Relaxed structures: monolayer Bi2Te3 on PtTe

The learned potential PET-MAD placed the sheet on the contact. DFT then relaxed the sheet and the contact's outer planes.

The sheet on a slab of the contact (Bi14Pt36Te57), relaxed in r2SCAN+rVV10:
107
Lattice="-2.186 11.359 0 -8.7441 -7.5726 0 0 0 36.3399" pbc="T T F"
Te -8.015 -5.469 7.09
Te -5.101 -2.945 7.09
Te -8.744 -1.683 7.09
Te -2.186 -0.421 7.09
Te -5.829 0.841 7.09
Te -9.473 2.104 7.09
Te -2.915 3.366 7.09
Te -6.558 4.628 7.09
Te -3.643 7.152 7.09
Pt -5.829 -5.048 8.405
Pt -2.915 -2.524 8.405
Pt -6.558 -1.262 8.405
Pt 0 0 8.405
Pt -3.643 1.262 8.405
Pt -7.287 2.524 8.405
Pt -0.729 3.786 8.405
Pt -4.372 5.048 8.405
Pt -1.457 7.573 8.405
Pt -7.287 -3.366 9.932
Pt -4.372 -0.841 9.932
Pt -8.015 0.421 9.932
Pt -1.457 1.683 9.932
Pt -5.101 2.945 9.932
Pt -8.744 4.207 9.932
Pt -2.186 5.469 9.932
Pt -5.829 6.731 9.932
Pt -2.915 9.256 9.932
Te -8.015 -5.469 11.254
Te -5.101 -2.945 11.254
Te -8.744 -1.683 11.254
Te -2.186 -0.421 11.254
Te -5.829 0.841 11.254
Te -9.473 2.104 11.254
Te -2.915 3.366 11.254
Te -6.558 4.628 11.254
Te -3.643 7.152 11.254
Te -9.459 -3.794 14.095
Te -2.929 -2.516 14.076
Te -6.56 -1.252 14.099
Te -3.631 1.271 14.076
Te -7.288 2.518 14.085
Te -4.372 5.049 14.082
Te -8.017 6.306 14.085
Te -1.47 7.563 14.095
Te -2.186 11.342 14.074
Pt -7.275 -3.362 15.416
Pt -4.367 -0.82 15.406
Pt -8.032 0.422 15.416
Pt -1.442 1.666 15.403
Pt -5.096 2.94 15.403
Pt -8.755 4.199 15.403
Pt -2.183 5.451 15.413
Pt -5.827 6.741 15.403
Pt -2.934 9.251 15.404
Pt -8.012 -5.467 16.943
Pt -5.085 -2.915 16.938
Pt -5.842 0.841 16.94
Pt -9.507 2.099 16.941
Pt -2.896 3.333 16.936
Pt -6.563 4.629 16.913
Pt -3.635 7.145 16.938
Pt -8.744 -1.689 16.951
Pt -2.184 -0.42 16.952
Te -5.808 -5.026 18.215
Te -7.316 2.537 18.215
Te -4.368 5.018 18.2
Te -9.469 -3.793 18.273
Te -6.561 -1.257 18.274
Te -0.003 0.017 18.27
Te -3.664 1.246 18.261
Te -1.458 7.562 18.273
Te -5.078 8.825 18.259
Te -6.582 -5.654 21.741
Te -8.739 -1.824 21.688
Te -4.373 -1.822 21.712
Te -6.505 1.941 21.739
Te -2.162 1.959 21.712
Te -2.187 9.529 21.708
Te -4.376 5.787 21.752
Bi -6.562 -3.086 23.43
Bi -8.737 0.686 23.427
Bi -2.166 4.488 23.436
Bi -8.747 -6.887 23.457
Bi -4.35 0.689 23.455
Bi -6.552 4.478 23.475
Bi -4.367 8.287 23.46
Te -8.744 -4.35 25.497
Te -6.549 -0.575 25.487
Te -8.736 3.209 25.499
Te -4.355 3.223 25.495
Te -6.561 7.01 25.491
Te -2.172 7.015 25.492
Te -2.178 -0.566 25.551
Bi -6.554 -5.616 27.554
Bi -8.736 -1.829 27.562
Bi -4.365 -1.824 27.563
Bi -6.55 1.954 27.554
Bi -2.175 1.956 27.564
Bi -4.362 5.747 27.551
Bi -2.181 9.529 27.565
Te -8.733 -6.875 29.28
Te -6.559 -3.1 29.275
Te -8.723 0.694 29.276
Te -4.367 0.695 29.278
Te -6.549 4.481 29.263
Te -2.184 4.496 29.275
Te -4.366 8.264 29.277
